Relaxed point defects in SrAl2Te4 (Fddd)

Each is one defect in a periodic cell, named by the atoms that it adds and removes. Nearby atoms may have rearranged, and its site needn't be the most stable one. Unless it was free, the lattice is the bulk crystal's, which may come from another functional.

One Te vacancy (Al16Sr8Te31, charge +2), relaxed in r2SCAN+rVV10:
55
Lattice="0 -11.5429 6.9154 0 -11.5429 -6.9154 11.6853 0 6.9154" pbc="T T T"
Te 3.868 -11.526 -3.505
Sr 2.966 -14.423 -1.805
Al 5.875 -11.298 -1.82
Al 0.011 -6.063 -1.714
Te 5.804 -13.398 -0.213
Te 0.021 -3.85 -0.233
Te 2.046 -11.527 -0.102
Te 3.809 -17.285 -0.003
Te 5.889 -9.4 -0.045
Te 3.836 -5.762 -0.009
Te 9.627 -11.661 0.068
Te 0.02 -7.938 0.134
Al 0.011 -12.725 0.961
Al 5.865 -4.492 1.091
Sr 3.057 -8.644 1.621
Sr 2.957 -20.167 1.727
Al 5.825 -17.055 1.664
Sr 8.703 -8.62 1.734
Al 11.681 -11.784 1.78
Al 5.77 -12.745 2.306
Al 0.005 -4.465 2.31
Te 11.668 -9.612 3.238
Te 5.868 -19.163 3.262
Te 9.666 -17.278 3.422
Te 5.835 -15.141 3.409
Te 7.821 -11.521 3.4
Te 5.815 -7.871 3.44
Te 2.014 -17.398 3.501
Te 11.666 -13.675 3.544
Te 0.03 -13.56 3.454
Te 3.738 -11.499 3.468
Te 9.668 -5.872 3.538
Te 1.997 -5.767 3.461
Te 5.838 -3.871 3.61
Al 5.806 -10.267 4.529
Al 11.661 -17.464 5.116
Sr 3.038 -14.49 5.142
Sr 8.68 -14.416 5.115
Sr 8.683 -2.936 5.131
Al 5.813 -5.979 5.22
Al 0.014 -12.15 5.602
Al 5.885 -18.538 5.79
Al 11.677 -10.249 5.767
Te 7.899 -17.283 6.925
Te 11.654 -15.326 6.948
Te 5.882 -13.649 6.898
Te 9.641 -11.534 6.856
Te 7.84 -5.748 6.897
Te 11.666 -19.264 6.987
Te 2.07 -11.674 7.016
Te 5.819 -9.649 7.058
Sr 8.659 -8.619 8.531
Al 5.899 -11.752 8.672
Al 11.671 -17.271 8.763
Te 7.924 -11.498 10.363

One Te vacancy (Al16Sr8Te31, charge -2), relaxed in r2SCAN+rVV10:
55
Lattice="0 -11.5429 6.9154 0 -11.5429 -6.9154 11.6853 0 6.9154" pbc="T T T"
Al 0.048 -11.779 -5.277
Te 0.043 -13.715 -3.492
Te 3.856 -11.556 -3.44
Sr 2.841 -14.536 -1.769
Al 5.857 -11.305 -1.764
Al 0.006 -6.026 -1.74
Te 5.853 -13.416 -0.168
Te 9.873 -11.378 -0.153
Te 0.044 -3.932 -0.14
Te 3.812 -17.328 0.005
Te 2.056 -11.582 -0.009
Te 5.842 -9.386 -0.002
Te 0.021 -7.966 0.048
Te 3.796 -5.756 0
Al 5.829 -4.496 1.102
Al 0.03 -12.839 1.156
Sr 2.873 -20.233 1.698
Al 5.843 -17.042 1.677
Sr 8.822 -8.681 1.672
Sr 2.947 -8.648 1.737
Al 5.819 -12.764 2.356
Te 5.806 -19.161 3.284
Te 9.378 -17.065 3.29
Te 11.674 -9.705 3.325
Te 1.981 -17.309 3.439
Te 7.886 -11.536 3.415
Te 5.861 -7.881 3.435
Te 5.719 -15.147 3.467
Te 3.826 -11.467 3.51
Te 9.674 -5.762 3.495
Te 1.726 -6.157 3.577
Te 5.801 -3.858 3.625
Te 0.075 -13.098 3.707
Al 5.895 -10.255 4.579
Sr 8.782 -14.426 5.12
Al 0.405 -10.611 5.082
Sr 2.855 -14.361 5.203
Al 5.813 -5.98 5.206
Sr 8.897 -2.762 5.223
Al 5.844 -18.525 5.812
Al 11.677 -10.361 5.832
Te 7.871 -17.282 6.937
Te 11.651 -15.211 6.931
Te 5.877 -13.648 6.904
Te 7.819 -5.724 6.867
Te 9.664 -11.565 6.998
Te 11.664 -19.274 7.056
Te 2.159 -11.618 7.063
Te 5.925 -9.622 7.11
Al 11.653 -17.184 8.644
Al 5.859 -11.747 8.692
Sr 8.838 -8.499 8.809
Al 11.596 -4.643 9.331
Te 7.874 -11.488 10.389
Al 11.331 -7.977 11.166

One Te vacancy (Al16Sr8Te31, charge +1, atomic moments summing to 0.4 μB), relaxed in r2SCAN+rVV10:
55
Lattice="0 -11.5429 6.9154 0 -11.5429 -6.9154 11.6853 0 6.9154" pbc="T T T"
Te 3.877 -11.524 -3.481
Sr 2.934 -14.445 -1.799
Al 5.882 -11.294 -1.806
Al 0.015 -6.012 -1.77
Te 5.8 -13.398 -0.206
Te 0.025 -3.836 -0.21
Te 2.052 -11.482 -0.122
Te 3.813 -17.289 -0.007
Te 5.899 -9.388 -0.039
Te 3.837 -5.747 -0.04
Te 9.612 -11.671 0.148
Te 0.021 -7.878 0.088
Al 0.014 -12.718 0.961
Al 5.86 -4.486 1.084
Sr 3.044 -8.631 1.599
Sr 2.928 -20.173 1.734
Al 5.833 -17.048 1.656
Sr 8.725 -8.63 1.744
Al 11.683 -11.793 1.828
Al 5.769 -12.736 2.314
Al 0.004 -4.557 2.323
Te 5.86 -19.159 3.253
Te 11.664 -9.608 3.256
Te 2.014 -17.351 3.448
Te 9.637 -17.365 3.401
Te 5.835 -15.139 3.413
Te 7.809 -11.519 3.434
Te 5.823 -7.872 3.439
Te 2.023 -5.851 3.446
Te 11.667 -13.734 3.537
Te 0.03 -13.495 3.461
Te 3.728 -11.488 3.464
Te 9.67 -5.826 3.493
Te 5.833 -3.862 3.606
Al 5.79 -10.266 4.543
Al 11.658 -17.507 5.11
Sr 3.01 -14.445 5.131
Sr 8.713 -14.443 5.112
Sr 8.713 -2.895 5.118
Al 5.813 -5.972 5.209
Al 5.887 -18.53 5.778
Al 0.018 -12.384 5.77
Al 11.675 -10.221 5.784
Te 9.636 -11.49 6.848
Te 7.896 -17.285 6.928
Te 11.656 -15.306 6.854
Te 5.9 -13.641 6.896
Te 7.844 -5.733 6.876
Te 11.663 -19.306 7.004
Te 2.092 -11.682 7.101
Te 5.799 -9.643 7.069
Sr 8.671 -8.612 8.501
Al 11.669 -17.226 8.686
Al 5.899 -11.748 8.684
Te 7.927 -11.481 10.37

One Te vacancy (Al16Sr8Te31, charge -1, atomic moments summing to 0.4 μB), relaxed in r2SCAN+rVV10:
55
Lattice="0 -11.5429 6.9154 0 -11.5429 -6.9154 11.6853 0 6.9154" pbc="T T T"
Al 0.019 -11.796 -5.285
Te 0.012 -13.767 -3.52
Te 3.837 -11.56 -3.471
Sr 2.852 -14.511 -1.759
Al 5.838 -11.299 -1.785
Al 0.01 -6.027 -1.734
Te 5.835 -13.406 -0.182
Te 9.774 -11.396 -0.106
Te 0.031 -3.943 -0.122
Te 3.818 -17.315 0.011
Te 2.052 -11.577 -0.021
Te 5.864 -9.382 -0.022
Te 0.028 -7.977 0.046
Te 3.808 -5.738 -0.032
Al 5.826 -4.488 1.109
Al 0.02 -12.803 1.157
Sr 3.002 -8.642 1.645
Sr 2.874 -20.212 1.729
Al 5.842 -17.051 1.68
Sr 8.793 -8.666 1.726
Al 5.822 -12.754 2.341
Te 5.826 -19.168 3.276
Te 11.665 -9.722 3.309
Te 7.882 -11.549 3.431
Te 5.868 -7.875 3.445
Te 9.572 -17.37 3.456
Te 1.989 -17.28 3.454
Te 5.793 -15.146 3.456
Te 3.814 -11.462 3.482
Te 9.674 -5.749 3.511
Te 1.857 -6.152 3.562
Te 5.804 -3.859 3.636
Te 0.042 -13.029 3.721
Al 5.882 -10.261 4.564
Sr 8.788 -14.48 5.131
Al 0.161 -10.61 5.13
Sr 2.868 -14.333 5.201
Al 5.829 -5.976 5.226
Sr 8.859 -2.779 5.206
Al 5.86 -18.518 5.799
Al 11.676 -10.363 5.817
Te 5.865 -13.646 6.899
Te 7.845 -5.723 6.894
Te 7.872 -17.282 6.962
Te 11.662 -15.185 6.951
Te 9.65 -11.576 6.959
Te 2.068 -11.514 6.969
Te 11.644 -19.23 7.086
Te 5.88 -9.623 7.092
Al 11.655 -17.133 8.68
Al 5.854 -11.745 8.68
Sr 8.785 -8.589 8.654
Al 11.656 -4.711 9.323
Te 7.867 -11.485 10.378
Al 11.493 -7.836 11.276

One Sr vacancy (Al16Sr7Te32, charge -2), relaxed in r2SCAN+rVV10:
55
Lattice="0 -11.5429 6.9154 0 -11.5429 -6.9154 11.6853 0 6.9154" pbc="T T T"
Al 0.037 -11.724 -5.242
Te 3.806 -11.552 -3.474
Al 5.794 -11.325 -1.801
Al 0.049 -5.99 -1.8
Sr 2.932 -14.431 -1.734
Te 5.839 -13.42 -0.172
Te 0.005 -3.896 -0.17
Te 3.807 -17.309 0.004
Te 2.01 -11.53 -0.033
Te 9.685 -11.544 -0.022
Te 5.841 -9.409 -0.019
Te 0.003 -7.906 -0.015
Te 3.836 -5.787 -0.033
Al 0.009 -12.81 1.093
Al 5.839 -4.509 1.095
Al 5.807 -17.133 1.674
Sr 2.922 -8.659 1.724
Sr 8.769 -8.658 1.723
Al 0.038 -17.139 1.775
Al 5.837 -12.807 2.354
Al 0.009 -4.511 2.357
Te 5.856 -19.226 3.266
Te 11.674 -9.634 3.268
Te 2.039 -17.311 3.444
Te 9.646 -17.295 3.417
Te 11.677 -13.656 3.45
Te 7.884 -11.567 3.416
Te 5.854 -15.202 3.45
Te 3.835 -11.529 3.482
Te 0.002 -9.416 3.465
Te 5.841 -7.907 3.467
Te 2.013 -5.79 3.483
Te 9.687 -5.775 3.471
Te 0.002 -13.425 3.62
Te 5.842 -3.894 3.621
Al 11.64 -18.565 4.604
Al 5.891 -10.298 4.605
Sr 2.912 -14.43 5.182
Sr 8.766 -14.43 5.182
Al 5.796 -5.99 5.249
Sr 8.766 -2.888 5.183
Al 0.048 -11.33 5.25
Al 5.891 -18.56 5.756
Al 11.639 -10.299 5.76
Te 7.884 -17.294 6.946
Te 11.676 -15.206 6.914
Te 5.854 -13.657 6.916
Te 2.039 -11.552 6.921
Te 9.646 -11.57 6.947
Te 7.843 -5.773 6.894
Te 11.676 -19.23 7.095
Te 5.856 -9.633 7.095
Sr 8.762 -8.66 8.64
Al 5.808 -11.724 8.69
Te 7.843 -11.543 10.388

One Al vacancy (Al15Sr8Te32, charge -3), relaxed in r2SCAN+rVV10:
55
Lattice="0 -11.5429 6.9154 0 -11.5429 -6.9154 11.6853 0 6.9154" pbc="T T T"
Te 3.839 -11.563 -3.46
Al 5.837 -11.325 -1.756
Al 0.017 -6.032 -1.676
Sr 2.835 -14.353 -1.633
Te 5.901 -13.451 -0.176
Te 0.023 -3.816 -0.211
Te 3.811 -5.792 -0.053
Te 3.823 -17.327 0.024
Te 9.675 -11.533 -0.043
Te 5.852 -9.417 0.019
Te 0.026 -7.943 -0.042
Te 2.124 -11.666 0.056
Al 5.81 -4.534 1.104
Sr 2.79 -8.757 1.553
Al 5.85 -17.102 1.687
Al 11.673 -11.618 1.734
Sr 2.777 -20.25 1.819
Sr 8.871 -8.701 1.811
Al 5.839 -12.781 2.342
Al 0.009 -4.486 2.31
Te 5.891 -19.217 3.274
Te 9.644 -17.274 3.398
Te 11.661 -13.641 3.432
Te 11.665 -9.672 3.375
Te 2.036 -5.742 3.444
Te 1.998 -17.301 3.45
Te 5.863 -15.186 3.455
Te 7.88 -11.568 3.459
Te 3.831 -11.519 3.478
Te 0.016 -9.394 3.465
Te 5.818 -7.916 3.459
Te 9.688 -5.775 3.502
Te 0.023 -13.402 3.576
Te 5.798 -3.894 3.633
Al 11.672 -18.508 4.526
Al 5.862 -10.308 4.598
Sr 2.899 -14.405 5.131
Sr 8.816 -2.859 5.132
Al 0.011 -11.332 5.209
Al 5.821 -6.011 5.227
Sr 8.808 -14.352 5.283
Al 5.87 -18.578 5.801
Te 11.665 -15.205 6.922
Te 5.769 -13.687 6.919
Te 2.01 -11.546 6.912
Te 7.848 -5.77 6.888
Te 11.661 -19.184 7.044
Te 7.871 -17.315 6.96
Te 9.515 -11.68 7.039
Te 5.835 -9.657 7.12
Al 11.681 -12.692 7.903
Sr 8.935 -8.736 8.45
Al 11.668 -17.099 8.688
Al 5.872 -11.78 8.7
Te 7.852 -11.524 10.404

One Al vacancy (Al15Sr8Te32, charge -2, atomic moments summing to 0.6 μB), relaxed in r2SCAN+rVV10:
55
Lattice="0 -11.5429 6.9154 0 -11.5429 -6.9154 11.6853 0 6.9154" pbc="T T T"
Te 3.827 -11.543 -3.457
Al 5.831 -11.317 -1.757
Al 0.034 -6.075 -1.747
Sr 2.845 -14.338 -1.634
Te 0.1 -8.16 -0.272
Te 5.866 -13.44 -0.169
Te 0.024 -3.929 -0.185
Te 3.812 -5.797 -0.051
Te 3.836 -17.305 0.028
Te 9.676 -11.532 -0.02
Te 5.841 -9.41 0.013
Te 2.069 -11.595 0.088
Al 5.808 -4.531 1.11
Sr 2.843 -8.727 1.612
Al 5.868 -17.097 1.688
Al 11.665 -11.62 1.749
Sr 2.852 -20.214 1.784
Sr 8.794 -8.666 1.776
Al 5.833 -12.784 2.355
Al 0.012 -4.455 2.366
Te 5.918 -19.215 3.268
Te 11.646 -9.557 3.31
Te 2.021 -17.286 3.425
Te 9.65 -17.289 3.389
Te 5.873 -15.187 3.461
Te 11.658 -13.613 3.466
Te 7.875 -11.556 3.454
Te 3.817 -11.532 3.496
Te 0.015 -9.387 3.46
Te 5.799 -7.911 3.459
Te 9.684 -5.765 3.484
Te 2.038 -5.742 3.453
Te 0.023 -13.413 3.616
Te 5.796 -3.888 3.637
Al 11.673 -18.512 4.54
Al 5.856 -10.304 4.588
Sr 2.908 -14.42 5.16
Al 0.007 -11.318 5.222
Al 5.823 -6.005 5.225
Sr 8.798 -2.872 5.154
Sr 8.787 -14.36 5.29
Al 5.872 -18.574 5.794
Te 11.676 -15.193 6.925
Te 5.767 -13.685 6.923
Te 1.999 -11.54 6.937
Te 7.861 -5.788 6.88
Te 7.87 -17.304 6.953
Te 9.526 -11.689 7.033
Te 11.66 -19.188 7.058
Te 5.85 -9.661 7.111
Al 11.656 -12.716 7.96
Sr 8.916 -8.758 8.463
Al 11.674 -17.093 8.681
Al 5.862 -11.78 8.703
Te 7.844 -11.534 10.409

One interstitial Te atom (Al16Sr8Te33, charge -2), loosely relaxed in r2SCAN+rVV10:
57
Lattice="0 -11.5429 6.9154 0 -11.5429 -6.9154 11.6853 0 6.9154" pbc="T T T"
Te 3.865 -11.571 -3.53
Te 0.019 -13.67 -3.427
Al 5.857 -11.298 -1.824
Sr 2.941 -14.452 -1.529
Te 5.989 -13.378 -0.256
Te 2.103 -11.304 -0.245
Te 0.033 -3.868 -0.162
Te 3.89 -17.482 -0.05
Te 9.645 -11.526 0.013
Te 5.839 -9.404 -0.027
Te 3.801 -5.769 -0.037
Al 5.826 -4.514 1.092
Al 0.562 -12.95 1.171
Sr 2.923 -20.266 1.725
Al 5.847 -17.101 1.685
Te 2.92 -14.24 1.726
Al 11.635 -11.765 1.722
Sr 8.705 -8.705 1.732
Sr 2.924 -8.645 1.729
Al 0.001 -17.101 1.769
Al 5.281 -12.954 2.278
Al 0.021 -4.514 2.364
Te 5.883 -19.216 3.279
Te 7.668 -11.643 3.297
Te 11.586 -9.626 3.265
Te 9.662 -17.296 3.449
Te 5.896 -7.856 3.407
Te 1.959 -17.48 3.504
Te 6.025 -15.233 3.489
Te 0.008 -9.404 3.482
Te 2.049 -5.766 3.493
Te 9.652 -5.765 3.461
Te 5.814 -3.869 3.617
Te 3.749 -11.303 3.698
Al 11.683 -18.548 4.571
Al 5.922 -10.224 4.572
Sr 2.908 -14.452 4.983
Sr 8.768 -14.294 5.185
Al 5.903 -5.995 5.198
Al 11.631 -5.995 5.172
Sr 8.768 -2.882 5.186
Al 5.85 -18.55 5.797
Al 11.614 -10.224 5.8
Te 7.869 -17.297 6.922
Te 11.514 -15.236 6.877
Te 5.831 -13.67 6.883
Te 7.882 -5.768 6.91
Te 1.984 -11.574 6.985
Te 11.644 -7.854 6.965
Te 11.651 -19.216 7.089
Te 9.862 -11.642 7.071
Te 5.949 -9.627 7.106
Al 5.899 -11.766 8.648
Sr 8.832 -8.706 8.637
Te 7.888 -11.528 10.357
Te 11.548 -13.378 10.624
Al 11.677 -11.299 12.194

One interstitial Te atom (Al16Sr8Te33, charge -1, atomic moments summing to 0.6 μB), relaxed in r2SCAN+rVV10:
57
Lattice="0 -11.5429 6.9154 0 -11.5429 -6.9154 11.6853 0 6.9154" pbc="T T T"
Te 3.852 -11.553 -3.492
Te 0.01 -13.659 -3.443
Al -0.001 -18.558 -2.356
Al 5.866 -11.286 -1.81
Sr 2.928 -14.418 -1.584
Te 5.987 -13.394 -0.255
Te 0.038 -3.867 -0.162
Te 2.056 -11.407 -0.136
Te 3.796 -5.762 -0.054
Te 3.885 -17.386 0.015
Te 9.649 -11.521 0.009
Te 5.824 -9.407 -0.007
Te 0.002 -7.87 0.012
Al 0.305 -12.949 1.148
Al 5.818 -4.512 1.09
Sr 2.924 -20.243 1.726
Al 5.896 -17.115 1.711
Te 2.923 -14.22 1.728
Al 11.658 -11.76 1.696
Sr 8.705 -8.69 1.74
Sr 2.924 -8.623 1.727
Al 5.543 -12.947 2.305
Al 0.03 -4.512 2.366
Te 5.883 -19.232 3.289
Te 7.755 -11.618 3.343
Te 11.629 -9.635 3.271
Te 1.964 -17.384 3.439
Te 9.668 -17.302 3.437
Te 5.848 -7.872 3.444
Te 6.031 -15.251 3.519
Te 0.025 -9.409 3.459
Te 2.053 -5.762 3.507
Te 9.646 -5.783 3.47
Te 3.793 -11.407 3.59
Te 5.811 -3.869 3.617
Al 5.917 -10.256 4.573
Sr 2.919 -14.417 5.038
Sr 8.767 -14.331 5.185
Al 5.88 -5.977 5.212
Al 11.653 -5.975 5.157
Sr 8.768 -2.892 5.185
Al 5.85 -18.557 5.808
Al 11.618 -10.255 5.798
Te 11.503 -15.254 6.847
Te 7.865 -17.302 6.933
Te 5.837 -13.66 6.898
Te 1.999 -11.554 6.946
Te 7.886 -5.784 6.901
Te 9.779 -11.619 7.027
Te 11.648 -19.233 7.08
Te 5.908 -9.637 7.099
Sr 8.831 -8.69 8.629
Al 11.636 -17.116 8.66
Al 5.878 -11.762 8.673
Te 7.885 -11.52 10.36
Te 11.547 -13.394 10.624
Al 11.668 -11.287 12.18

One interstitial Al atom (Al17Sr8Te32, charge +3), relaxed in r2SCAN+rVV10:
57
Lattice="0 -11.5429 6.9154 0 -11.5429 -6.9154 11.6853 0 6.9154" pbc="T T T"
Te 3.952 -11.586 -3.464
Te 0.074 -9.686 -3.544
Al 1.494 -11.713 -2.682
Al 0.034 -5.925 -1.819
Sr 3.054 -14.687 -1.573
Al 5.894 -11.345 -1.633
Te 0.053 -3.829 -0.167
Te 5.837 -13.47 -0.125
Te 1.953 -11.543 -0.061
Te 9.581 -11.473 -0.112
Te 3.898 -17.383 0.035
Te 5.755 -9.399 0.029
Te 3.795 -5.77 -0.024
Te 0.023 -7.747 0.073
Al 5.827 -4.564 1.119
Al 11.558 -11.782 1.498
Sr 2.983 -20.141 1.655
Al 5.916 -17.108 1.706
Sr 8.633 -8.629 1.654
Sr 2.971 -8.572 1.788
Al 0.119 -4.704 2.273
Al 5.844 -12.816 2.396
Te 5.857 -19.223 3.295
Te 2.031 -17.289 3.407
Te 11.614 -13.651 3.385
Te 3.795 -11.535 3.444
Te 7.892 -11.54 3.431
Te 0.012 -9.394 3.415
Te 9.708 -17.233 3.464
Te 5.859 -15.213 3.472
Te 5.849 -7.878 3.451
Te 9.679 -5.824 3.463
Te 0.021 -13.43 3.631
Te 2.088 -5.81 3.55
Te 5.855 -3.895 3.633
Al 5.849 -10.28 4.511
Al 11.68 -18.581 4.606
Sr 2.96 -14.438 5.142
Sr 8.674 -14.44 5.216
Al 5.91 -6.006 5.241
Sr 8.756 -2.93 5.164
Al 5.833 -18.551 5.8
Al 11.453 -10.109 6.044
Te 7.872 -17.316 6.916
Te 11.655 -15.21 6.85
Te 5.808 -13.715 6.886
Te 1.98 -11.508 6.924
Te 7.915 -5.772 6.918
Te 9.549 -11.547 7.003
Te 5.857 -9.641 7.046
Te 11.659 -19.237 7.13
Al 11.559 -12.893 8.021
Al 5.981 -11.773 8.522
Al 11.674 -17.095 8.678
Sr 8.748 -8.585 8.72
Te 7.795 -11.531 10.397
Al 11.672 -11.283 12.098

One interstitial Al atom (Al17Sr8Te32, charge +2, atomic moments summing to 0.5 μB), loosely relaxed in r2SCAN+rVV10:
57
Lattice="0 -11.5429 6.9154 0 -11.5429 -6.9154 11.6853 0 6.9154" pbc="T T T"
Te 3.974 -11.575 -3.561
Te 0.176 -9.821 -3.509
Al 1.504 -11.957 -2.546
Al 0.033 -5.955 -1.835
Al 5.877 -11.327 -1.716
Sr 3.05 -14.636 -1.577
Te 0.035 -3.875 -0.197
Te 5.844 -13.432 -0.147
Te 9.583 -11.443 -0.134
Te 3.88 -17.381 0.018
Te 5.737 -9.405 0.003
Te 3.794 -5.75 -0.015
Te 0.021 -7.739 0.08
Te 1.992 -11.434 0.168
Al 5.831 -4.533 1.113
Al 11.548 -11.807 1.49
Sr 2.998 -20.168 1.663
Al 5.895 -17.095 1.685
Sr 8.65 -8.642 1.658
Al 0.005 -17.067 1.758
Sr 2.95 -8.54 1.823
Al 0.001 -4.66 2.28
Al 5.835 -12.788 2.376
Te 11.339 -13.726 3.249
Te 5.865 -19.203 3.283
Te 2.043 -17.3 3.405
Te 5.837 -15.194 3.45
Te 7.89 -11.533 3.427
Te 0.032 -9.391 3.425
Te 5.852 -7.865 3.434
Te 9.681 -5.824 3.444
Te 9.646 -17.315 3.478
Te 3.808 -11.52 3.484
Te 2.016 -5.751 3.537
Te 5.859 -3.885 3.631
Te 0.01 -13.434 3.653
Al 5.87 -10.262 4.515
Al 11.66 -18.584 4.616
Sr 8.657 -14.474 5.201
Sr 2.955 -14.437 5.157
Al 0.002 -11.282 5.186
Al 5.898 -5.996 5.231
Sr 8.761 -2.918 5.178
Al 5.814 -18.552 5.798
Al 11.55 -10.13 6.078
Te 7.858 -17.324 6.921
Te 11.677 -15.173 6.854
Te 5.839 -13.689 6.879
Te 1.987 -11.544 6.925
Te 7.904 -5.769 6.911
Te 9.594 -11.561 6.968
Te 5.906 -9.619 7.039
Te 11.665 -19.22 7.147
Al 11.611 -12.85 8.052
Al 6.031 -11.747 8.543
Sr 8.782 -8.611 8.688
Te 7.865 -11.516 10.401

Te in place of one Sr atom (Al16Sr7Te33, charge +2), loosely relaxed in r2SCAN+rVV10:
56
Lattice="0 -11.5429 6.9154 0 -11.5429 -6.9154 11.6853 0 6.9154" pbc="T T T"
Al 0.003 -11.775 -5.241
Te 3.805 -11.566 -3.522
Al 5.769 -11.246 -1.802
Sr 2.885 -14.45 -1.74
Al 0.024 -10.235 -1.112
Te 5.869 -13.396 -0.237
Te 0.058 -3.883 -0.173
Te 3.825 -17.318 0.009
Te 9.649 -11.565 0.008
Te 2.053 -11.502 -0.031
Te 5.828 -9.415 0.009
Te 3.813 -5.8 -0.046
Al 5.843 -4.555 1.109
Al 0.083 -12.756 1.171
Al 5.869 -17.109 1.646
Sr 2.917 -20.168 1.742
Sr 8.745 -8.662 1.726
Sr 2.926 -8.642 1.722
Al 5.857 -12.773 2.313
Al 0.008 -4.554 2.337
Te 5.95 -19.221 3.255
Te 9.612 -17.398 3.311
Te 11.667 -9.658 3.279
Te 1.989 -17.318 3.447
Te 5.832 -15.189 3.39
Te 7.924 -11.583 3.438
Te 5.829 -7.892 3.434
Te 11.665 -13.69 3.451
Te 3.855 -11.508 3.508
Te 2.005 -5.825 3.497
Te 9.644 -5.777 3.464
Te 5.852 -3.879 3.633
Te 0.026 -13.451 3.66
Al 5.944 -10.275 4.537
Al 11.605 -18.54 4.573
Sr 8.715 -14.542 5.081
Al 11.649 -5.984 5.139
Sr 2.973 -14.43 5.184
Al 5.831 -6.017 5.229
Sr 8.796 -2.982 5.268
Al 5.88 -18.575 5.802
Te 7.892 -17.321 6.923
Te 11.602 -15.118 6.916
Te 5.89 -13.713 6.881
Te 2.012 -11.477 6.887
Te 7.873 -5.962 6.9
Te 9.668 -11.461 7.036
Te 11.572 -7.882 6.981
Te 11.647 -19.17 7.09
Te 6.015 -9.659 7.129
Al 5.805 -11.832 8.639
Al 11.648 -17.049 8.689
Te 8.831 -8.999 8.692
Te 7.847 -11.486 10.322
Te 11.532 -9.419 10.335
Al 11.63 -11.35 12.158

Te in place of one Sr atom (Al16Sr7Te33, charge +4), relaxed in r2SCAN+rVV10:
56
Lattice="0 -11.5429 6.9154 0 -11.5429 -6.9154 11.6853 0 6.9154" pbc="T T T"
Te 3.686 -11.324 -3.484
Al 0.118 -18.604 -2.425
Sr 2.829 -14.239 -1.855
Al 5.76 -11.252 -1.783
Al 0.011 -10.236 -0.951
Te 5.73 -13.419 -0.231
Te 0.138 -3.866 -0.174
Te 9.565 -11.52 -0.095
Te 3.886 -5.716 -0.052
Te 4.272 -18.674 0.019
Te 0.076 -15.133 0.016
Te 2.053 -11.486 0.013
Te 5.788 -9.417 0.035
Te 0.048 -7.831 0.039
Al 0.026 -12.743 1.141
Al 5.835 -4.438 1.151
Al 11.504 -11.952 1.592
Sr 8.599 -8.667 1.623
Sr 2.953 -8.593 1.701
Al 6.007 -17.326 1.793
Te 1.904 -20.323 1.899
Al 5.789 -12.804 2.293
Al 0.109 -4.584 2.361
Te 5.764 -15.247 3.343
Te 11.323 -9.819 3.303
Te 5.9 -7.84 3.283
Te 5.987 -19.31 3.432
Te 2.014 -17.582 3.359
Te 11.605 -13.723 3.438
Te 7.873 -11.579 3.428
Te 0.1 -9.443 3.436
Te 9.741 -17.327 3.503
Te 3.819 -11.505 3.5
Te 9.637 -5.757 3.513
Te 2.162 -5.762 3.577
Te 0.083 -13.442 3.668
Te 5.764 -3.861 3.707
Al 5.87 -10.2 4.396
Al 6.096 -6.055 5.117
Sr 3.05 -14.411 5.189
Sr 8.737 -14.435 5.19
Al 11.668 -5.987 5.15
Sr 8.747 -2.85 5.174
Al 5.96 -18.54 5.884
Te 5.817 -13.547 6.934
Te 9.638 -11.514 6.946
Te 7.95 -5.728 6.935
Te 7.933 -17.202 7.009
Te 1.929 -11.347 7.023
Te 5.988 -9.477 6.997
Te 11.498 -19.092 7.14
Al 5.694 -11.676 8.731
Al 11.608 -16.93 8.763
Sr 8.898 -8.623 8.763
Te 7.744 -11.518 10.336
Al 11.631 -11.297 12.133

Te in place of one Sr atom (Al16Sr7Te33, charge -2), loosely relaxed in r2SCAN+rVV10:
56
Lattice="0 -11.5429 6.9154 0 -11.5429 -6.9154 11.6853 0 6.9154" pbc="T T T"
Al 0.043 -11.889 -5.31
Te 0.026 -13.8 -3.568
Te 3.797 -11.588 -3.486
Te 1.805 -7.861 -3.403
Al 0.262 -6.25 -1.998
Sr 2.937 -14.484 -1.76
Al 5.772 -11.346 -1.799
Te 0.119 -4.089 -0.302
Te 5.84 -13.449 -0.191
Te 3.842 -17.343 -0.056
Te 3.838 -5.79 -0.093
Te 2.009 -11.582 -0.023
Te 9.683 -11.595 -0.028
Te 5.819 -9.414 -0.04
Te 0.009 -19.23 0.159
Al 5.848 -4.541 1.064
Al 5.819 -17.117 1.64
Al 0.094 -17.111 1.704
Sr 2.887 -8.67 1.662
Sr 8.733 -8.627 1.661
Al 0.052 -4.649 2.236
Al 5.839 -12.83 2.335
Te 2.203 -16.506 3.135
Te 5.84 -19.217 3.226
Te 9.662 -17.33 3.374
Te 5.936 -15.202 3.442
Te 7.882 -11.576 3.388
Te 11.373 -9.934 3.397
Te 5.855 -7.921 3.431
Te 9.792 -5.813 3.427
Te 3.846 -11.526 3.458
Te 2.035 -5.862 3.467
Te 5.876 -3.912 3.585
Te 0.018 -13.424 3.652
Al 11.635 -18.597 4.579
Al 5.902 -10.302 4.582
Sr 8.794 -14.441 5.121
Al 0.041 -11.321 5.245
Al 5.836 -6.01 5.208
Sr 8.814 -2.96 5.158
Sr 3.006 -14.264 5.349
Al 5.885 -18.574 5.717
Al 11.581 -10.352 5.961
Te 11.626 -15.195 6.824
Te 7.892 -17.31 6.891
Te 5.925 -13.663 6.926
Te 2.039 -11.434 6.94
Te 7.865 -5.797 6.87
Te 9.584 -11.654 7.032
Te 11.538 -7.945 6.972
Te 5.84 -9.645 7.077
Al 11.684 -12.865 8.027
Al 5.816 -11.728 8.693
Sr 8.714 -8.692 8.667
Te 7.827 -11.559 10.415
Te 11.675 -9.445 10.369
